Relaxed point defects in NiSi64 (R-3m)

Each is one defect in a periodic cell, named by the atoms that it adds and removes. Nearby atoms may have rearranged, and its site needn't be the most stable one. Unless it was free, the lattice is the bulk crystal's, which may come from another functional.

One interstitial Fe atom (FeNiSi64, charge +2, atomic moments summing to 3.6 μB), loosely relaxed in HSE06:
66
Lattice="-7.7048 4.4484 6.3027 -7.7048 -4.4484 -6.3027 0 -8.8968 6.3027" pbc="T T T"
Si -7.705 -6.7 -3.552
Si -9.726 -3.361 -3.461
Si -5.684 -3.361 -3.461
Si -7.705 -4.489 -2.745
Si -7.705 -11.024 -0.531
Si -9.644 -7.773 -0.393
Si -5.767 -7.773 -0.393
Si -11.561 -4.449 -0.367
Si -7.705 -4.433 -0.392
Si -3.849 -4.45 -0.367
Si -13.454 -1.154 -0.42
Si -1.957 -1.154 -0.42
Si -9.631 -1.106 -0.375
Si -5.779 -1.106 -0.375
Ni -7.705 -13.22 0.092
Si -7.705 -8.842 0.398
Si -9.625 -5.55 0.39
Si -5.786 -5.55 0.39
Si -11.546 -2.229 0.424
Si -7.705 -2.214 0.399
Si -3.865 -2.229 0.424
Fe -7.705 -11.235 1.88
Si -11.564 -8.893 2.735
Si -3.847 -8.893 2.735
Si -9.636 -5.556 2.745
Si -5.775 -5.556 2.745
Si -13.474 -5.549 2.729
Si -1.936 -5.549 2.729
Si -9.625 1.117 2.736
Si -5.785 1.117 2.736
Si -7.705 -8.858 2.782
Si -11.558 -2.252 2.773
Si -3.852 -2.252 2.773
Si -7.705 -2.23 2.752
Si -11.562 -6.671 3.517
Si -3.848 -6.67 3.517
Si -7.705 0.001 3.516
Si -9.663 -9.99 3.576
Si -5.747 -9.99 3.576
Si -7.705 -6.627 3.564
Si -13.488 -3.343 3.559
Si -9.621 -3.34 3.553
Si -5.789 -3.339 3.553
Si -1.923 -3.343 3.559
Si -11.482 -0.046 3.589
Si -3.928 -0.046 3.589
Si -7.705 -6.667 5.918
Si -11.542 -6.634 5.869
Si -3.869 -6.634 5.869
Si -9.623 -3.335 5.908
Si -5.788 -3.335 5.908
Si -7.705 -0.017 5.867
Si -13.378 -7.792 6.742
Si -9.64 -7.774 6.687
Si -5.771 -7.775 6.687
Si -2.032 -7.792 6.742
Si -11.553 -4.428 6.689
Si -7.705 -4.443 6.702
Si -3.857 -4.429 6.689
Si -9.624 -1.109 6.684
Si -5.786 -1.109 6.685
Si -7.705 2.18 6.704
Si -7.705 -4.476 9.059
Si -7.705 -2.224 9.745
Si -9.646 -5.564 9.836
Si -5.765 -5.564 9.836

One interstitial Fe atom (FeNiSi64, charge +1, atomic moments summing to 2.9 μB), relaxed in HSE06:
66
Lattice="-7.7048 4.4484 6.3027 -7.7048 -4.4484 -6.3027 0 -8.8968 6.3027" pbc="T T T"
Si -7.703 -6.683 -3.54
Si -9.631 -3.37 -3.502
Si -5.766 -3.344 -3.537
Si -7.685 -4.459 -2.753
Si -7.679 -11.051 -0.414
Si -9.657 -7.772 -0.39
Si -5.755 -7.746 -0.397
Si -11.552 -4.452 -0.38
Si -7.701 -4.444 -0.395
Si -3.848 -4.445 -0.384
Si -13.423 -1.151 -0.416
Si -1.974 -1.204 -0.433
Si -5.776 -1.11 -0.385
Si -9.649 -1.097 -0.34
Si -7.657 -8.845 0.436
Si -9.622 -5.549 0.41
Si -5.778 -5.535 0.412
Si -11.548 -2.242 0.445
Si -7.708 -2.216 0.392
Si -3.881 -2.237 0.444
Fe -9.661 -10.036 1.148
Si -11.55 -8.897 2.714
Si -3.851 -8.9 2.748
Si -1.924 -5.558 2.738
Si -7.713 -2.223 2.749
Si -9.635 1.099 2.749
Si -5.773 1.096 2.748
Si -7.673 -8.893 2.82
Si -13.48 -5.561 2.752
Si -9.625 -5.553 2.762
Si -5.772 -5.561 2.77
Si -11.556 -2.228 2.798
Si -3.843 -2.231 2.797
Si -11.548 -6.672 3.523
Si -3.836 -6.67 3.536
Si -5.791 -3.33 3.542
Si -7.705 0.003 3.529
Si -9.61 -10.026 3.613
Si -5.75 -10.025 3.563
Si -7.704 -6.65 3.562
Si -13.489 -3.34 3.554
Si -9.625 -3.334 3.563
Si -1.913 -3.349 3.557
Si -11.555 0.004 3.563
Si -3.863 -0.003 3.569
Si -11.566 -6.676 5.881
Si -7.701 -6.67 5.918
Si -3.859 -6.66 5.893
Si -9.643 -3.339 5.92
Si -5.876 -3.287 5.893
Si -7.713 0.002 5.882
Si -3.952 -4.386 6.627
Si -13.459 -7.785 6.721
Si -9.64 -7.761 6.699
Si -5.771 -7.78 6.702
Si -1.933 -7.849 6.722
Si -11.568 -4.455 6.693
Si -7.734 -4.454 6.732
Si -9.63 -1.106 6.688
Si -5.787 -1.078 6.703
Si -7.692 2.201 6.713
Si -7.69 -4.447 9.097
Si -9.638 -5.572 9.825
Si -5.746 -5.582 9.832
Si -7.709 -2.198 9.837
Ni -7.717 -4.431 12.26

One interstitial Fe atom (FeNiSi64, atomic moments summing to 2.3 μB), relaxed in HSE06:
66
Lattice="-7.7048 4.4484 6.3027 -7.7048 -4.4484 -6.3027 0 -8.8968 6.3027" pbc="T T T"
Ni -7.705 -4.437 -5.83
Si -7.706 -6.698 -3.55
Si -9.685 -3.346 -3.526
Si -5.727 -3.346 -3.526
Si -7.707 -4.458 -2.781
Si -7.705 -11.119 -0.456
Si -9.63 -7.794 -0.387
Si -5.779 -7.794 -0.388
Si -11.555 -4.437 -0.383
Si -7.703 -4.438 -0.421
Si -3.856 -4.436 -0.385
Si -13.483 -1.121 -0.417
Si -9.629 -1.115 -0.389
Si -5.781 -1.117 -0.39
Si -1.928 -1.122 -0.417
Si -7.705 -8.896 0.401
Si -9.621 -5.555 0.375
Si -5.786 -5.557 0.378
Si -11.565 -2.208 0.408
Si -7.705 -2.224 0.393
Si -3.845 -2.208 0.408
Fe -7.703 -11.126 1.971
Si -11.559 -8.904 2.732
Si -3.852 -8.905 2.734
Si -13.484 -5.559 2.739
Si -9.636 -5.556 2.733
Si -5.776 -5.555 2.736
Si -1.925 -5.558 2.74
Si -7.705 -2.23 2.748
Si -9.631 1.118 2.736
Si -5.778 1.118 2.734
Si -7.706 -8.866 2.779
Si -11.567 -2.231 2.762
Si -3.845 -2.23 2.763
Si -11.558 -6.674 3.514
Si -3.852 -6.673 3.511
Si -7.706 -6.639 3.547
Si -9.632 -3.335 3.54
Si -5.778 -3.334 3.542
Si -7.704 0.005 3.514
Si -9.644 -9.994 3.562
Si -5.768 -9.994 3.561
Si -13.486 -3.343 3.558
Si -1.925 -3.342 3.559
Si -11.528 -0.01 3.562
Si -3.883 -0.01 3.565
Si -11.534 -6.651 5.869
Si -7.705 -6.677 5.905
Si -3.876 -6.652 5.867
Si -9.626 -3.335 5.899
Si -5.786 -3.336 5.901
Si -7.707 -0.031 5.869
Si -9.634 -7.782 6.682
Si -5.776 -7.783 6.68
Si -13.415 -7.749 6.705
Si -1.996 -7.75 6.705
Si -11.551 -4.439 6.684
Si -7.707 -4.449 6.694
Si -3.859 -4.44 6.682
Si -9.637 -1.108 6.685
Si -5.776 -1.108 6.684
Si -7.706 2.16 6.697
Si -7.704 -4.46 9.054
Si -9.635 -5.559 9.837
Si -5.773 -5.56 9.838
Si -7.705 -2.224 9.811

One interstitial Fe atom (FeNiSi64, charge -1, atomic moments summing to 2.6 μB), loosely relaxed in HSE06:
66
Lattice="-7.7048 4.4484 6.3027 -7.7048 -4.4484 -6.3027 0 -8.8968 6.3027" pbc="T T T"
Ni -7.705 -4.425 -5.864
Si -7.705 -6.704 -3.543
Si -9.68 -3.353 -3.531
Si -5.73 -3.353 -3.531
Si -7.705 -4.459 -2.79
Si -7.705 -11.115 -0.462
Si -9.635 -7.794 -0.391
Si -5.776 -7.794 -0.39
Si -7.706 -4.462 -0.424
Si -11.564 -4.441 -0.375
Si -3.846 -4.441 -0.374
Si -13.481 -1.116 -0.418
Si -9.635 -1.117 -0.391
Si -5.777 -1.117 -0.391
Si -1.93 -1.116 -0.418
Si -7.706 -8.894 0.394
Si -9.63 -5.558 0.383
Si -5.781 -5.558 0.383
Si -11.568 -2.206 0.411
Si -7.706 -2.234 0.382
Si -3.842 -2.206 0.41
Fe -7.704 -11.128 1.976
Si -11.561 -8.913 2.739
Si -3.85 -8.912 2.738
Si -13.48 -5.557 2.734
Si -9.64 -5.553 2.734
Si -5.77 -5.553 2.734
Si -1.931 -5.557 2.734
Si -7.706 -2.231 2.739
Si -9.626 1.118 2.736
Si -5.785 1.119 2.736
Si -7.705 -8.867 2.775
Si -11.566 -2.225 2.77
Si -3.844 -2.225 2.769
Si -11.556 -6.675 3.508
Si -3.854 -6.675 3.509
Si -7.705 -6.633 3.548
Si -9.63 -3.331 3.541
Si -5.78 -3.331 3.541
Si -7.705 0.004 3.509
Si -9.64 -10.001 3.561
Si -5.77 -10.001 3.561
Si -13.487 -3.343 3.563
Si -1.923 -3.343 3.563
Si -11.524 0.004 3.576
Si -3.886 0.004 3.575
Si -11.531 -6.664 5.863
Si -7.705 -6.673 5.909
Si -3.879 -6.663 5.863
Si -9.628 -3.335 5.898
Si -5.782 -3.335 5.898
Si -7.705 -0.023 5.867
Si -9.627 -7.784 6.684
Si -5.784 -7.784 6.684
Si -13.419 -7.744 6.708
Si -1.991 -7.743 6.709
Si -11.55 -4.445 6.685
Si -7.705 -4.441 6.692
Si -3.861 -4.445 6.687
Si -9.631 -1.109 6.688
Si -5.778 -1.11 6.689
Si -7.705 2.171 6.707
Si -7.706 -4.456 9.052
Si -9.635 -5.56 9.842
Si -5.777 -5.56 9.842
Si -7.706 -2.209 9.802

One interstitial Fe atom (FeNiSi64, charge +4, atomic moments summing to 2.4 μB), loosely relaxed in HSE06:
66
Lattice="-7.7048 4.4484 6.3027 -7.7048 -4.4484 -6.3027 0 -8.8968 6.3027" pbc="T T T"
Si -7.706 -6.691 -3.537
Si -9.732 -3.355 -3.438
Si -5.68 -3.355 -3.441
Si -7.705 -4.485 -2.738
Si -7.705 -11.02 -0.535
Si -9.644 -7.771 -0.389
Si -5.766 -7.771 -0.389
Si -11.558 -4.46 -0.357
Si -3.853 -4.46 -0.358
Si -7.705 -4.425 -0.376
Si -13.423 -1.142 -0.434
Si -9.632 -1.103 -0.372
Si -5.778 -1.103 -0.372
Si -1.986 -1.14 -0.433
Ni -7.703 -13.233 0.014
Si -7.705 -8.842 0.4
Si -9.621 -5.554 0.392
Si -5.789 -5.554 0.393
Si -11.535 -2.249 0.427
Si -7.705 -2.211 0.406
Si -3.874 -2.248 0.427
Fe -7.71 -11.266 1.902
Si -11.563 -8.885 2.733
Si -3.848 -8.885 2.734
Si -13.474 -5.542 2.735
Si -1.936 -5.543 2.735
Si -9.626 1.117 2.742
Si -5.786 1.116 2.741
Si -7.705 -8.864 2.793
Si -9.635 -5.553 2.754
Si -5.776 -5.553 2.755
Si -11.561 -2.253 2.781
Si -3.85 -2.253 2.781
Si -7.705 -2.225 2.765
Si -11.565 -6.669 3.509
Si -3.846 -6.669 3.509
Si -9.62 -3.34 3.549
Si -5.79 -3.34 3.549
Si -7.706 0.001 3.512
Si -9.666 -9.984 3.572
Si -5.745 -9.985 3.571
Si -7.706 -6.63 3.557
Si -13.489 -3.345 3.557
Si -1.922 -3.345 3.557
Si -11.475 -0.056 3.591
Si -3.937 -0.056 3.591
Si -7.705 -6.669 5.917
Si -11.543 -6.613 5.869
Si -3.867 -6.614 5.869
Si -9.618 -3.327 5.909
Si -5.793 -3.327 5.91
Si -7.705 0.001 5.87
Si -9.644 -7.778 6.685
Si -5.766 -7.778 6.684
Si -11.548 -4.416 6.683
Si -7.705 -4.449 6.685
Si -3.862 -4.416 6.682
Si -9.617 -1.106 6.679
Si -5.794 -1.106 6.68
Si -7.705 2.194 6.717
Si -13.345 -7.83 6.752
Si -2.061 -7.827 6.754
Si -7.705 -4.48 9.048
Si -7.705 -2.237 9.729
Si -9.647 -5.563 9.813
Si -5.763 -5.563 9.812

One interstitial Fe atom (FeNiSi64, charge -2, atomic moments summing to 2.4 μB), loosely relaxed in HSE06:
66
Lattice="-7.7048 4.4484 6.3027 -7.7048 -4.4484 -6.3027 0 -8.8968 6.3027" pbc="T T T"
Ni -7.705 -4.404 -6.025
Si -7.707 -6.716 -3.531
Si -9.686 -3.362 -3.531
Si -5.725 -3.363 -3.529
Si -7.707 -4.47 -2.777
Si -7.705 -11.099 -0.467
Si -9.636 -7.793 -0.39
Si -5.772 -7.794 -0.389
Si -7.705 -4.468 -0.42
Si -11.559 -4.438 -0.372
Si -3.852 -4.439 -0.374
Si -13.476 -1.116 -0.429
Si -9.632 -1.118 -0.396
Si -5.777 -1.12 -0.396
Si -1.935 -1.116 -0.43
Si -7.704 -8.884 0.405
Si -9.631 -5.56 0.386
Si -5.779 -5.56 0.388
Si -11.569 -2.198 0.417
Si -7.705 -2.233 0.387
Si -3.841 -2.2 0.416
Fe -7.706 -11.145 1.998
Si -11.559 -8.922 2.732
Si -3.853 -8.921 2.734
Si -13.478 -5.553 2.723
Si -9.642 -5.557 2.734
Si -5.77 -5.558 2.736
Si -1.929 -5.553 2.724
Si -7.704 -2.232 2.748
Si -9.627 1.118 2.73
Si -5.782 1.116 2.731
Si -7.705 -8.861 2.783
Si -11.567 -2.233 2.776
Si -3.847 -2.23 2.775
Si -11.561 -6.678 3.507
Si -3.848 -6.676 3.506
Si -9.631 -3.336 3.546
Si -5.779 -3.337 3.55
Si -7.705 0.014 3.516
Si -9.643 -10.002 3.559
Si -5.769 -10.003 3.558
Si -7.707 -6.63 3.558
Si -13.488 -3.348 3.571
Si -1.926 -3.347 3.57
Si -11.523 0.002 3.576
Si -3.885 0.003 3.578
Si -11.54 -6.67 5.863
Si -7.705 -6.672 5.92
Si -3.872 -6.671 5.863
Si -9.626 -3.33 5.899
Si -5.786 -3.332 5.902
Si -7.706 -0.011 5.876
Si -9.632 -7.786 6.685
Si -5.779 -7.788 6.686
Si -13.424 -7.743 6.713
Si -1.986 -7.742 6.71
Si -11.549 -4.445 6.682
Si -7.707 -4.434 6.712
Si -3.86 -4.446 6.68
Si -9.634 -1.103 6.688
Si -5.778 -1.103 6.687
Si -7.706 2.191 6.721
Si -7.704 -4.456 9.076
Si -9.639 -5.565 9.842
Si -5.771 -5.567 9.842
Si -7.703 -2.193 9.793

One interstitial Fe atom (FeNiSi64, charge +3, atomic moments summing to 2.9 μB), loosely relaxed in HSE06:
66
Lattice="-7.7048 4.4484 6.3027 -7.7048 -4.4484 -6.3027 0 -8.8968 6.3027" pbc="T T T"
Si -7.709 -6.681 -3.522
Si -9.642 -3.377 -3.48
Si -5.763 -3.346 -3.517
Si -7.685 -4.457 -2.752
Si -1.993 -1.185 -0.467
Si -7.689 -11.069 -0.436
Si -9.618 -7.77 -0.394
Si -5.702 -7.721 -0.416
Si -11.554 -4.47 -0.385
Si -3.847 -4.462 -0.385
Si -7.71 -4.446 -0.4
Si -13.386 -1.132 -0.437
Si -5.766 -1.112 -0.392
Si -9.634 -1.09 -0.322
Si -7.591 -8.846 0.41
Si -9.622 -5.551 0.416
Si -5.787 -5.523 0.413
Si -11.533 -2.267 0.444
Si -3.873 -2.26 0.446
Si -7.693 -2.227 0.398
Fe -9.639 -9.983 1.146
Si -11.569 -8.876 2.746
Si -3.866 -8.897 2.739
Si -1.931 -5.555 2.733
Si -5.78 1.093 2.75
Si -7.684 -8.883 2.808
Si -13.491 -5.554 2.753
Si -5.781 -5.56 2.764
Si -9.626 -5.543 2.762
Si -11.553 -2.223 2.791
Si -7.709 -2.22 2.751
Si -3.844 -2.23 2.795
Si -9.643 1.097 2.751
Si -3.844 -6.67 3.509
Si -11.554 -6.648 3.518
Si -13.484 -3.338 3.543
Si -5.788 -3.333 3.536
Si -7.711 0.004 3.525
Si -9.639 -10.029 3.629
Si -5.763 -10.022 3.557
Si -7.713 -6.646 3.559
Si -1.923 -3.356 3.556
Si -9.622 -3.328 3.561
Si -11.551 -0.001 3.569
Si -3.88 -0.01 3.571
Si -7.709 -6.675 5.914
Si -3.899 -6.663 5.857
Si -11.567 -6.649 5.868
Si -9.619 -3.338 5.913
Si -5.863 -3.279 5.885
Si -7.715 -0.005 5.873
Si -3.949 -4.406 6.639
Si -1.999 -7.858 6.745
Si -13.417 -7.807 6.747
Si -9.653 -7.758 6.704
Si -5.788 -7.797 6.707
Si -7.714 -4.459 6.72
Si -11.544 -4.443 6.693
Si -9.627 -1.112 6.688
Si -5.79 -1.078 6.708
Si -7.679 2.184 6.737
Si -7.7 -4.45 9.079
Si -9.649 -5.567 9.797
Si -5.764 -5.583 9.819
Si -7.719 -2.207 9.818
Ni -7.713 -4.452 12.423
